Relaxed structures from a DFT study of Mo(CH2CHCH2)Cp(CO)2 adsorbed on Mo(110) precovered with 1.1 (Cp) per nm²

They can include metastable forms and reference structures, such as a clean host or a free molecule. Learned potentials proposed many of the starting structures, and made any amorphous part.

A slab (C20H20Mo101O2), relaxed in rev-vdW-DF2 with the first 50 atoms held:
143
Lattice="13.6343 0 0 -4.5448 12.8545 0 0 0 25" pbc="T T F"
Mo 0 0 6
Mo 2.727 0 6
Mo 5.454 0 6
Mo 8.181 0 6
Mo 10.907 0 6
Mo -0.909 2.571 6
Mo 1.818 2.571 6
Mo 4.545 2.571 6
Mo 7.272 2.571 6
Mo 9.998 2.571 6
Mo -1.818 5.142 6
Mo 0.909 5.142 6
Mo 3.636 5.142 6
Mo 6.363 5.142 6
Mo 9.089 5.142 6
Mo -2.727 7.713 6
Mo 0 7.713 6
Mo 2.727 7.713 6
Mo 5.454 7.713 6
Mo 8.181 7.713 6
Mo -3.636 10.284 6
Mo -0.909 10.284 6
Mo 1.818 10.284 6
Mo 4.545 10.284 6
Mo 7.272 10.284 6
Mo 0.909 1.286 8.226
Mo 3.636 1.286 8.226
Mo 6.363 1.286 8.226
Mo 9.089 1.286 8.226
Mo 11.816 1.286 8.226
Mo 0 3.856 8.226
Mo 2.727 3.856 8.226
Mo 5.454 3.856 8.226
Mo 8.181 3.856 8.226
Mo 10.907 3.856 8.226
Mo -0.909 6.427 8.226
Mo 1.818 6.427 8.226
Mo 4.545 6.427 8.226
Mo 7.272 6.427 8.226
Mo 9.999 6.427 8.226
Mo -1.818 8.998 8.226
Mo 0.909 8.998 8.226
Mo 3.636 8.998 8.226
Mo 6.363 8.998 8.226
Mo 9.089 8.998 8.226
Mo -2.727 11.569 8.226
Mo 0 11.569 8.226
Mo 2.727 11.569 8.226
Mo 5.454 11.569 8.226
Mo 8.181 11.569 8.226
Mo 9.973 2.545 10.441
Mo 11.811 5.149 10.443
Mo -2.712 7.741 10.412
Mo 0.025 7.727 10.447
Mo 2.744 7.734 10.437
Mo 7.294 10.249 10.45
Mo -3.627 10.285 10.428
Mo 4.569 10.298 10.425
Mo 0.89 12.843 10.425
Mo 6.369 12.841 10.43
Mo 9.087 12.849 10.448
Mo 2.708 0.016 10.481
Mo -0.91 2.571 10.495
Mo 1.801 2.594 10.463
Mo 4.531 2.552 10.454
Mo 7.25 2.571 10.451
Mo 0.884 5.149 10.476
Mo 3.619 5.144 10.458
Mo 6.348 5.128 10.464
Mo 9.075 5.122 10.469
Mo 5.471 7.707 10.472
Mo 8.202 7.695 10.47
Mo -0.908 10.294 10.479
Mo 1.824 10.295 10.458
Mo 3.616 12.852 10.457
Mo 9.154 1.22 12.575
Mo 3.675 1.292 12.567
Mo 6.369 1.29 12.597
Mo 2.74 3.849 12.563
Mo 10.842 3.78 12.597
Mo 5.374 3.933 12.631
Mo -0.953 6.447 12.609
Mo 10.07 6.444 12.592
Mo -1.831 9.007 12.554
Mo 3.63 9.001 12.609
Mo 6.359 9.042 12.57
Mo 0.021 11.59 12.582
Mo 2.711 11.574 12.564
Mo 5.435 11.575 12.556
Mo 8.21 11.609 12.582
Mo 11.824 1.25 12.705
Mo 0.919 1.357 12.723
Mo 0.005 3.917 12.659
Mo 1.83 6.436 12.669
Mo 7.297 6.43 12.679
Mo 4.542 6.503 12.698
Mo 9.119 8.949 12.686
Mo 0.953 9.007 12.701
Mo -2.77 11.583 12.708
Mo 8.071 3.816 12.829
C 11.311 5.188 14.063
C 8.621 7.208 14.166
C 7.859 2.015 14.312
O -0.998 5.292 14.395
H 6.909 1.423 14.593
O 8.589 8.462 14.64
C 9.301 11.82 14.647
C 8.061 12.677 14.641
H 8.711 1.415 14.736
C 6.493 4.028 14.66
C 1.369 7.806 14.737
C 3.759 7.881 14.658
C 2.519 8.738 14.651
C 13.07 1.227 14.768
H 5.617 3.323 14.787
C 3.289 6.479 14.751
C -3.188 12.746 14.771
Mo 9.433 5.409 14.93
C 1.855 6.456 14.909
C 0.87 1.241 14.957
C 7.782 3.374 14.952
H 0.394 8.101 15.138
H 12.444 2.022 15.186
H 6.327 4.975 15.191
H 3.908 5.672 15.156
H 9.287 10.881 15.208
H 7.199 12.342 15.226
H -2.221 12.439 15.181
H 4.614 8.208 15.257
H 2.517 9.652 15.251
H 1.279 5.649 15.36
H 1.424 2.033 15.457
H 8.205 3.413 15.957
H 10.8 7.749 16.232
H -1.651 5.347 16.603
C 10.314 6.837 16.572
C 10.931 5.567 16.755
H 8.186 7.488 16.815
C 8.924 6.694 16.872
C 9.928 4.638 17.142
C 8.686 5.347 17.226
H 10.088 3.583 17.354
H 7.72 4.928 17.499

A slab (C20H20Mo101O2), relaxed in rev-vdW-DF2 with the first 50 atoms held:
143
Lattice="13.6343 0 0 -4.5448 12.8545 0 0 0 25" pbc="T T F"
Mo 0 0 6
Mo 2.727 0 6
Mo 5.454 0 6
Mo 8.181 0 6
Mo 10.907 0 6
Mo -0.909 2.571 6
Mo 1.818 2.571 6
Mo 4.545 2.571 6
Mo 7.272 2.571 6
Mo 9.998 2.571 6
Mo -1.818 5.142 6
Mo 0.909 5.142 6
Mo 3.636 5.142 6
Mo 6.363 5.142 6
Mo 9.089 5.142 6
Mo -2.727 7.713 6
Mo 0 7.713 6
Mo 2.727 7.713 6
Mo 5.454 7.713 6
Mo 8.181 7.713 6
Mo -3.636 10.284 6
Mo -0.909 10.284 6
Mo 1.818 10.284 6
Mo 4.545 10.284 6
Mo 7.272 10.284 6
Mo 0.909 1.286 8.226
Mo 3.636 1.286 8.226
Mo 6.363 1.286 8.226
Mo 9.089 1.286 8.226
Mo 11.816 1.286 8.226
Mo 0 3.856 8.226
Mo 2.727 3.856 8.226
Mo 5.454 3.856 8.226
Mo 8.181 3.856 8.226
Mo 10.907 3.856 8.226
Mo -0.909 6.427 8.226
Mo 1.818 6.427 8.226
Mo 4.545 6.427 8.226
Mo 7.272 6.427 8.226
Mo 9.999 6.427 8.226
Mo -1.818 8.998 8.226
Mo 0.909 8.998 8.226
Mo 3.636 8.998 8.226
Mo 6.363 8.998 8.226
Mo 9.089 8.998 8.226
Mo -2.727 11.569 8.226
Mo 0 11.569 8.226
Mo 2.727 11.569 8.226
Mo 5.454 11.569 8.226
Mo 8.181 11.569 8.226
Mo 9.981 2.55 10.45
Mo 7.251 2.558 10.448
Mo 3.628 5.133 10.446
Mo 6.351 5.098 10.431
Mo -2.71 7.741 10.41
Mo 0.003 7.741 10.439
Mo 2.729 7.711 10.443
Mo -3.628 10.295 10.42
Mo 0.916 12.828 10.44
Mo 6.377 12.85 10.414
Mo 9.088 12.853 10.446
Mo 2.715 0.022 10.48
Mo 4.533 2.541 10.472
Mo 1.797 2.598 10.456
Mo 12.719 2.579 10.493
Mo 9.073 5.131 10.463
Mo -1.824 5.156 10.451
Mo 0.887 5.163 10.489
Mo 5.454 7.702 10.472
Mo 8.178 7.723 10.469
Mo -0.922 10.316 10.457
Mo 1.833 10.274 10.472
Mo 4.573 10.283 10.466
Mo 7.277 10.259 10.462
Mo 3.636 12.85 10.45
Mo 9.154 1.246 12.54
Mo 0.864 8.988 12.549
Mo 3.679 1.301 12.572
Mo 6.394 1.268 12.612
Mo 10.834 3.819 12.601
Mo 2.709 3.886 12.577
Mo 5.366 3.928 12.649
Mo 4.554 6.408 12.569
Mo 7.254 6.365 12.595
Mo 1.828 6.457 12.563
Mo 10.06 6.495 12.602
Mo -1.841 9.033 12.562
Mo 9.139 8.98 12.627
Mo 5.439 11.527 12.608
Mo -0.006 11.589 12.569
Mo 8.235 11.644 12.562
Mo 11.828 1.268 12.689
Mo 0.94 1.365 12.703
Mo 0.002 3.941 12.681
Mo -0.923 6.469 12.66
Mo 3.635 8.947 12.704
Mo 2.762 11.536 12.681
Mo -2.768 11.585 12.713
Mo 8.082 3.806 12.812
Mo 6.388 9.055 12.824
C 11.254 5.246 14.074
C 8.476 7.237 14.052
C 7.89 2.014 14.323
O -1.049 5.285 14.412
O 8.144 8.511 14.447
H 6.949 1.407 14.608
C 4.317 11.263 14.645
C 9.289 11.872 14.636
C 8.077 12.775 14.617
H 8.759 1.448 14.747
C 6.498 4.014 14.656
C 3.139 10.369 14.741
C 5.534 10.358 14.674
C 13.132 1.306 14.753
H 5.626 3.301 14.782
C 5.01 8.973 14.789
C -3.173 12.763 14.764
C 0.929 1.274 14.943
C 7.793 3.38 14.949
Mo 9.362 5.508 14.918
C 3.573 9.007 14.942
H 2.17 10.704 15.125
H 12.53 2.119 15.17
H 6.313 4.96 15.181
H 5.595 8.161 15.23
H 9.239 10.942 15.212
H -2.215 12.429 15.174
H 7.209 12.478 15.214
H 6.372 10.648 15.318
H 4.341 12.161 15.271
H 1.509 2.057 15.427
H 2.98 8.23 15.42
H 8.231 3.442 15.947
H 10.563 7.966 16.166
C 10.126 7.035 16.521
H -1.748 5.655 16.604
C 10.82 5.813 16.742
H 7.957 7.558 16.72
C 8.742 6.811 16.804
C 9.871 4.832 17.145
C 8.585 5.461 17.198
H 10.095 3.796 17.392
H 7.645 4.988 17.47

A slab (C20H20Mo101O2), relaxed in rev-vdW-DF2 with the first 50 atoms held:
143
Lattice="13.6343 0 0 -4.5448 12.8545 0 0 0 25" pbc="T T F"
Mo 0 0 6
Mo 2.727 0 6
Mo 5.454 0 6
Mo 8.181 0 6
Mo 10.907 0 6
Mo -0.909 2.571 6
Mo 1.818 2.571 6
Mo 4.545 2.571 6
Mo 7.272 2.571 6
Mo 9.998 2.571 6
Mo -1.818 5.142 6
Mo 0.909 5.142 6
Mo 3.636 5.142 6
Mo 6.363 5.142 6
Mo 9.089 5.142 6
Mo -2.727 7.713 6
Mo 0 7.713 6
Mo 2.727 7.713 6
Mo 5.454 7.713 6
Mo 8.181 7.713 6
Mo -3.636 10.284 6
Mo -0.909 10.284 6
Mo 1.818 10.284 6
Mo 4.545 10.284 6
Mo 7.272 10.284 6
Mo 0.909 1.286 8.226
Mo 3.636 1.286 8.226
Mo 6.363 1.286 8.226
Mo 9.089 1.286 8.226
Mo 11.816 1.286 8.226
Mo 0 3.856 8.226
Mo 2.727 3.856 8.226
Mo 5.454 3.856 8.226
Mo 8.181 3.856 8.226
Mo 10.907 3.856 8.226
Mo -0.909 6.427 8.226
Mo 1.818 6.427 8.226
Mo 4.545 6.427 8.226
Mo 7.272 6.427 8.226
Mo 9.999 6.427 8.226
Mo -1.818 8.998 8.226
Mo 0.909 8.998 8.226
Mo 3.636 8.998 8.226
Mo 6.363 8.998 8.226
Mo 9.089 8.998 8.226
Mo -2.727 11.569 8.226
Mo 0 11.569 8.226
Mo 2.727 11.569 8.226
Mo 5.454 11.569 8.226
Mo 8.181 11.569 8.226
Mo 0.018 0.017 10.447
Mo 8.174 0.012 10.421
Mo 9.977 2.542 10.441
Mo 1.803 2.594 10.431
Mo -1.816 5.143 10.442
Mo 3.635 5.138 10.429
Mo -2.72 7.746 10.427
Mo 0.004 7.726 10.411
Mo 1.826 10.3 10.446
Mo 9.986 10.306 10.444
Mo 0.898 12.847 10.433
Mo 2.74 0.011 10.467
Mo 4.523 2.562 10.458
Mo 7.247 2.572 10.459
Mo 12.718 2.583 10.478
Mo 0.896 5.146 10.486
Mo 6.36 5.125 10.463
Mo 9.08 5.12 10.47
Mo 2.72 7.725 10.464
Mo 5.454 7.713 10.476
Mo 8.19 7.694 10.486
Mo -0.913 10.297 10.484
Mo 4.557 10.29 10.453
Mo 7.298 10.26 10.457
Mo 6.388 12.835 10.459
Mo 9.114 1.209 12.549
Mo -1.866 8.993 12.52
Mo 5.438 11.55 12.548
Mo 0.886 1.297 12.618
Mo 3.667 1.296 12.576
Mo 6.348 1.317 12.563
Mo 10.854 3.755 12.611
Mo 2.705 3.869 12.583
Mo 5.365 3.963 12.648
Mo -0.922 6.438 12.607
Mo 1.865 6.417 12.555
Mo 10.094 6.421 12.585
Mo 4.531 6.454 12.589
Mo 6.284 9.015 12.583
Mo 2.695 11.526 12.596
Mo 11.855 1.29 12.7
Mo 0.019 3.906 12.693
Mo 7.312 6.436 12.718
Mo 9.083 8.938 12.693
Mo 0.879 8.953 12.68
Mo 3.619 9.039 12.719
Mo 8.176 11.538 12.681
Mo -2.754 11.625 12.686
Mo 0.031 11.597 12.701
Mo 8.089 3.832 12.807
C 11.344 5.178 14.055
C 8.691 7.206 14.183
C 7.84 2.018 14.295
O -0.962 5.264 14.384
C 1.009 0.14 14.646
H 6.868 1.474 14.576
C 6.535 4.08 14.643
C 2.819 10.395 14.646
C 1.585 11.267 14.633
C -0.223 1.01 14.66
H 8.674 1.395 14.724
O 8.75 8.444 14.681
C 0.429 10.343 14.734
C -4.015 11.594 14.744
C 12.259 0.088 14.763
H 5.627 3.407 14.76
C 2.338 8.997 14.752
C 7.798 3.382 14.933
Mo 9.471 5.385 14.931
C 0.901 8.99 14.918
C 8.187 11.59 14.924
H -0.539 10.655 15.141
H -3.41 10.775 15.144
H 11.288 0.397 15.161
H 1.871 0.457 15.241
H 6.387 5.021 15.187
H 2.948 8.193 15.174
H 1.59 12.171 15.249
H -0.209 1.925 15.259
H 3.668 10.715 15.258
H 0.335 8.189 15.389
H 7.627 10.768 15.366
H 8.227 3.409 15.936
H 10.831 7.715 16.252
H -1.599 5.316 16.582
C 10.356 6.795 16.586
C 10.983 5.528 16.747
C 8.97 6.641 16.896
H 8.224 7.429 16.853
C 9.99 4.588 17.132
C 8.744 5.288 17.236
H 10.159 3.531 17.328
H 7.783 4.861 17.514

A slab (C20H20Mo101O2), relaxed in rev-vdW-DF2 with the first 50 atoms held:
143
Lattice="13.6343 0 0 -4.5448 12.8545 0 0 0 25" pbc="T T F"
Mo 0 0 6
Mo 2.727 0 6
Mo 5.454 0 6
Mo 8.181 0 6
Mo 10.907 0 6
Mo -0.909 2.571 6
Mo 1.818 2.571 6
Mo 4.545 2.571 6
Mo 7.272 2.571 6
Mo 9.998 2.571 6
Mo -1.818 5.142 6
Mo 0.909 5.142 6
Mo 3.636 5.142 6
Mo 6.363 5.142 6
Mo 9.089 5.142 6
Mo -2.727 7.713 6
Mo 0 7.713 6
Mo 2.727 7.713 6
Mo 5.454 7.713 6
Mo 8.181 7.713 6
Mo -3.636 10.284 6
Mo -0.909 10.284 6
Mo 1.818 10.284 6
Mo 4.545 10.284 6
Mo 7.272 10.284 6
Mo 0.909 1.286 8.226
Mo 3.636 1.286 8.226
Mo 6.363 1.286 8.226
Mo 9.089 1.286 8.226
Mo 11.816 1.286 8.226
Mo 0 3.856 8.226
Mo 2.727 3.856 8.226
Mo 5.454 3.856 8.226
Mo 8.181 3.856 8.226
Mo 10.907 3.856 8.226
Mo -0.909 6.427 8.226
Mo 1.818 6.427 8.226
Mo 4.545 6.427 8.226
Mo 7.272 6.427 8.226
Mo 9.999 6.427 8.226
Mo -1.818 8.998 8.226
Mo 0.909 8.998 8.226
Mo 3.636 8.998 8.226
Mo 6.363 8.998 8.226
Mo 9.089 8.998 8.226
Mo -2.727 11.569 8.226
Mo 0 11.569 8.226
Mo 2.727 11.569 8.226
Mo 5.454 11.569 8.226
Mo 8.181 11.569 8.226
Mo 8.166 0.006 10.447
Mo 9.976 2.543 10.438
Mo -1.814 5.143 10.44
Mo 3.634 5.136 10.436
Mo -2.712 7.746 10.429
Mo -0.002 7.722 10.392
Mo 2.731 7.71 10.447
Mo -3.637 10.292 10.422
Mo 1.809 10.275 10.443
Mo 7.29 10.253 10.434
Mo 6.368 12.836 10.438
Mo 9.091 12.847 10.446
Mo 2.723 0.016 10.488
Mo -0.907 2.566 10.494
Mo 1.797 2.589 10.453
Mo 4.527 2.558 10.459
Mo 7.25 2.576 10.46
Mo 6.359 5.128 10.465
Mo 9.079 5.126 10.468
Mo 0.896 5.151 10.486
Mo 5.454 7.714 10.476
Mo 8.195 7.7 10.485
Mo -0.929 10.304 10.466
Mo 4.54 10.293 10.476
Mo 0.91 12.835 10.453
Mo -1.854 9.027 12.537
Mo 9.151 1.232 12.563
Mo 3.683 1.328 12.562
Mo 6.368 1.341 12.575
Mo 10.857 3.778 12.589
Mo 2.728 3.899 12.582
Mo 5.373 3.973 12.642
Mo 1.867 6.447 12.56
Mo 10.098 6.436 12.586
Mo -0.896 6.473 12.618
Mo 4.532 6.487 12.603
Mo 0.919 9.008 12.575
Mo 6.321 9.048 12.576
Mo 5.478 11.585 12.556
Mo 8.211 11.601 12.585
Mo 11.834 1.263 12.701
Mo 0.919 1.359 12.725
Mo 0.016 3.934 12.683
Mo 7.311 6.444 12.705
Mo 3.599 8.998 12.721
Mo 9.099 8.961 12.689
Mo -2.764 11.589 12.703
Mo 0.018 11.56 12.682
Mo 2.735 11.577 12.692
Mo 8.093 3.843 12.801
C 11.346 5.184 14.045
C 8.683 7.213 14.173
C 7.869 2.076 14.297
O -0.956 5.267 14.37
H 6.901 1.528 14.585
C 6.554 4.134 14.634
C 0.759 10.094 14.635
C 9.296 11.821 14.647
C 8.06 12.682 14.644
H 8.713 1.464 14.724
O 8.693 8.457 14.663
C 1.98 9.219 14.65
C 1.244 11.489 14.744
C 13.072 1.23 14.77
H 5.651 3.46 14.768
C 3.142 10.129 14.76
C -3.191 12.746 14.771
C 7.825 3.445 14.936
Mo 9.477 5.406 14.935
C 2.678 11.489 14.927
C 0.872 1.243 14.957
H 12.448 2.027 15.189
H 6.405 5.082 15.167
H 1.956 8.293 15.23
H -0.118 9.777 15.207
H 4.102 9.811 15.181
H 9.283 10.883 15.209
H 0.631 12.3 15.151
H 7.197 12.349 15.229
H -2.227 12.438 15.189
H 3.241 12.275 15.43
H 1.425 2.037 15.456
H 8.225 3.456 15.953
H 10.824 7.763 16.214
H -1.58 5.383 16.562
C 10.36 6.844 16.563
C 11.001 5.584 16.733
H 8.225 7.461 16.842
C 8.978 6.68 16.887
C 10.019 4.639 17.137
C 8.769 5.33 17.247
H 10.199 3.587 17.345
H 7.814 4.897 17.539

A slab (C20H20Mo101O2), relaxed in rev-vdW-DF2 with the first 50 atoms held:
143
Lattice="13.6343 0 0 -4.5448 12.8545 0 0 0 30" pbc="T T F"
Mo 0 0 6
Mo 2.727 0 6
Mo 5.454 0 6
Mo 8.181 0 6
Mo 10.907 0 6
Mo -0.909 2.571 6
Mo 1.818 2.571 6
Mo 4.545 2.571 6
Mo 7.272 2.571 6
Mo 9.998 2.571 6
Mo -1.818 5.142 6
Mo 0.909 5.142 6
Mo 3.636 5.142 6
Mo 6.363 5.142 6
Mo 9.089 5.142 6
Mo -2.727 7.713 6
Mo 0 7.713 6
Mo 2.727 7.713 6
Mo 5.454 7.713 6
Mo 8.181 7.713 6
Mo -3.636 10.284 6
Mo -0.909 10.284 6
Mo 1.818 10.284 6
Mo 4.545 10.284 6
Mo 7.272 10.284 6
Mo 0.909 1.286 8.226
Mo 3.636 1.286 8.226
Mo 6.363 1.286 8.226
Mo 9.089 1.286 8.226
Mo 11.816 1.286 8.226
Mo 0 3.856 8.226
Mo 2.727 3.856 8.226
Mo 5.454 3.856 8.226
Mo 8.181 3.856 8.226
Mo 10.907 3.856 8.226
Mo -0.909 6.427 8.226
Mo 1.818 6.427 8.226
Mo 4.545 6.427 8.226
Mo 7.272 6.427 8.226
Mo 9.999 6.427 8.226
Mo -1.818 8.998 8.226
Mo 0.909 8.998 8.226
Mo 3.636 8.998 8.226
Mo 6.363 8.998 8.226
Mo 9.089 8.998 8.226
Mo -2.727 11.569 8.226
Mo 0 11.569 8.226
Mo 2.727 11.569 8.226
Mo 5.454 11.569 8.226
Mo 8.181 11.569 8.226
Mo 10.914 0.01 10.444
Mo 7.262 2.574 10.447
Mo 12.712 2.552 10.428
Mo 0.899 5.128 10.441
Mo 6.374 5.135 10.441
Mo 9.084 5.153 10.45
Mo 2.72 7.704 10.412
Mo -3.629 10.275 10.447
Mo -0.919 10.291 10.441
Mo 4.537 10.272 10.445
Mo -1.806 12.852 10.45
Mo 1.817 2.562 10.453
Mo 4.534 2.578 10.462
Mo 9.987 2.579 10.469
Mo 11.809 5.138 10.454
Mo 3.63 5.15 10.478
Mo -2.715 7.705 10.463
Mo 0.01 7.71 10.479
Mo 5.456 7.702 10.458
Mo 8.175 7.724 10.463
Mo 1.808 10.281 10.459
Mo 7.263 10.291 10.474
Mo -4.533 12.847 10.469
Mo 3.646 12.849 10.474
Mo 0.922 12.852 10.464
Mo 0.939 1.265 12.574
Mo 3.625 1.301 12.604
Mo 6.366 1.297 12.592
Mo 9.07 1.334 12.569
Mo 11.832 1.307 12.557
Mo 0.014 3.876 12.604
Mo 5.477 3.851 12.591
Mo 8.17 3.879 12.609
Mo 10.878 3.877 12.575
Mo 4.61 6.41 12.552
Mo 7.284 6.436 12.597
Mo 10.017 6.421 12.604
Mo -1.829 9.017 12.592
Mo 3.66 9.031 12.576
Mo 9.1 9.004 12.591
Mo 0.871 9.053 12.553
Mo -2.702 11.567 12.608
Mo 0.005 11.585 12.597
Mo 8.233 11.567 12.568
Mo 2.692 3.849 12.699
Mo -0.903 6.389 12.705
Mo 1.846 6.469 12.669
Mo 6.33 8.998 12.703
Mo 2.738 11.537 12.705
Mo 5.487 11.617 12.703
C 1.132 4.14 14.635
C -0.101 5.008 14.647
C 4.748 9.255 14.634
C 3.515 10.119 14.638
C 2.288 5.065 14.731
C 0.374 6.408 14.75
C 5.902 10.176 14.753
C 3.989 11.518 14.755
C 1.81 6.419 14.91
C 5.422 11.527 14.94
H 3.259 4.759 15.137
H 1.127 3.219 15.224
H -0.961 4.689 15.243
H -0.239 7.208 15.18
H 4.736 8.342 15.235
H 2.661 9.796 15.241
H 6.865 9.865 15.17
H 3.369 12.318 15.171
H 2.371 7.212 15.4
H 5.981 12.322 15.428
H 0.91 4.449 17.265
O 3.539 8.042 17.546
H 3.563 4.375 17.76
O -0.398 7.866 18.055
C 1.374 4.359 18.244
C 2.915 7.39 18.291
C 2.772 4.314 18.505
C 0.448 7.286 18.611
C 0.689 4.241 19.494
Mo 1.864 6.271 19.48
H -0.389 4.208 19.63
C 2.958 4.174 19.907
H 3.916 4.112 20.419
H 3.228 8.665 20.422
C 1.671 4.128 20.519
C 3.241 7.638 20.788
H 0.666 8.581 20.782
H 4.233 7.242 21.011
C 0.824 7.559 21.127
C 2.124 7.142 21.508
H 1.474 4.005 21.581
H -0.04 7.098 21.61
H 2.256 6.345 22.243
